Relaxed crystal structures

BaYCuS3 (Cmcm), relaxed in r2SCAN:
{"group": "Cmcm", "cell": {"a": 4.012, "b": 13.523, "c": 10.242}, "sites": [["Ba", "4c", 0, 0.256, 0.25], ["Cu", "4c", 0, 0.5321, 0.25], ["Y", "4a", 0, 0, 0], ["S", "4c", 0, 0.9347, 0.25], ["S", "8f", 0, 0.3687, 0.5644]]}

BaYAgS3 (C2/m), relaxed in r2SCAN:
{"group": "C2/m", "cell": {"a": 17.556, "b": 4.061, "c": 8.567, "beta": 103.07}, "sites": [["Ba", "4i", 0.8648, 0, 0.4301], ["Ag", "4i", 0.5186, 0, 0.2101], ["Y", "4i", 0.1638, 0, 0.081], ["S", "4i", 0.6741, 0, 0.8685], ["S", "4i", 0.6762, 0, 0.3027], ["S", "2a", 0, 0, 0], ["S", "2d", 0, 0.5, 0.5]]}

BaYAgS3 (Cmcm), relaxed in r2SCAN:
{"group": "Cmcm", "cell": {"a": 4.131, "b": 13.73, "c": 10.346}, "sites": [["Ba", "4c", 0, 0.2539, 0.25], ["Ag", "4c", 0, 0.5317, 0.25], ["Y", "4a", 0, 0, 0], ["S", "4c", 0, 0.924, 0.25], ["S", "8f", 0, 0.3665, 0.55]]}

CuBeScS3 (R3m), relaxed in r2SCAN:
{"group": "R3m", "cell": {"a": 3.629, "c": 26.696}, "sites": [["Sc", "3a", 0, 0, 0], ["S", "3a", 0, 0, 0.7201], ["Be", "3a", 0, 0, 0.8007], ["S", "3a", 0, 0, 0.4895], ["Cu", "3a", 0, 0, 0.5738], ["S", "3a", 0, 0, 0.2759]]}

BeAuScS3 (P-3m1), relaxed in r2SCAN:
{"group": "P-3m1", "cell": {"a": 3.636, "c": 20.393}, "sites": [["Sc", "1a", 0, 0, 0], ["S", "2d", "1/3", "2/3", 0.0702], ["Au", "2d", "1/3", "2/3", 0.1828], ["S", "2d", "1/3", "2/3", 0.296], ["Be", "2d", "2/3", "1/3", 0.3255], ["S", "2d", "2/3", "1/3", 0.4292], ["Sc", "1b", 0, 0, 0.5]]}

BeAuScSe3 (P-3m1), relaxed in r2SCAN:
{"group": "P-3m1", "cell": {"a": 3.815, "c": 21.473}, "sites": [["Sc", "1a", 0, 0, 0], ["Se", "2d", "1/3", "2/3", 0.07], ["Au", "2d", "1/3", "2/3", 0.1824], ["Se", "2d", "1/3", "2/3", 0.295], ["Be", "2d", "2/3", "1/3", 0.3248], ["Se", "2d", "2/3", "1/3", 0.4292], ["Sc", "1b", 0, 0, 0.5]]}

AuScSe2 (R-3m), relaxed in r2SCAN:
{"group": "R-3m", "cell": {"a": 3.96, "c": 23.078}, "sites": [["Au", "3a", 0, 0, 0], ["Sc", "3b", 0, 0, 0.5], ["Se", "6c", 0, 0, 0.1042]]}

BeAuScS3 (P3m1), relaxed in r2SCAN:
{"group": "P3m1", "cell": {"a": 3.636, "c": 20.402}, "sites": [["Sc", "1a", 0, 0, 0], ["S", "1b", "1/3", "2/3", 0.0701], ["Au", "1b", "1/3", "2/3", 0.1827], ["S", "1b", "1/3", "2/3", 0.2959], ["Be", "1a", 0, 0, 0.3253], ["S", "1a", 0, 0, 0.429], ["Sc", "1c", "2/3", "1/3", 0.4998], ["S", "1b", "1/3", "2/3", 0.5706], ["Be", "1b", "1/3", "2/3", 0.6744], ["S", "1c", "2/3", "1/3", 0.7042], ["Au", "1c", "2/3", "1/3", 0.8173], ["S", "1c", "2/3", "1/3", 0.9299]]}

BaCuScTe3 (Cmcm), relaxed in r2SCAN:
{"group": "Cmcm", "cell": {"a": 4.341, "b": 14.801, "c": 11.052}, "sites": [["Ba", "4c", 0, 0.2484, 0.25], ["Cu", "4c", 0, 0.5336, 0.25], ["Sc", "4a", 0, 0, 0], ["Te", "4c", 0, 0.9329, 0.25], ["Te", "8f", 0, 0.3686, 0.5533]]}

MgAuScS3 (P3m1), relaxed in r2SCAN:
{"group": "P3m1", "cell": {"a": 3.89, "c": 21.049}, "sites": [["Sc", "1a", 0, 0, 0], ["S", "1b", "1/3", "2/3", 0.0628], ["Au", "1b", "1/3", "2/3", 0.1713], ["S", "1b", "1/3", "2/3", 0.2807], ["Mg", "1a", 0, 0, 0.3194], ["S", "1a", 0, 0, 0.436], ["Sc", "1c", "2/3", "1/3", 0.5], ["S", "1b", "1/3", "2/3", 0.5639], ["Mg", "1b", "1/3", "2/3", 0.6805], ["S", "1c", "2/3", "1/3", 0.7193], ["Au", "1c", "2/3", "1/3", 0.8286], ["S", "1c", "2/3", "1/3", 0.9372]]}
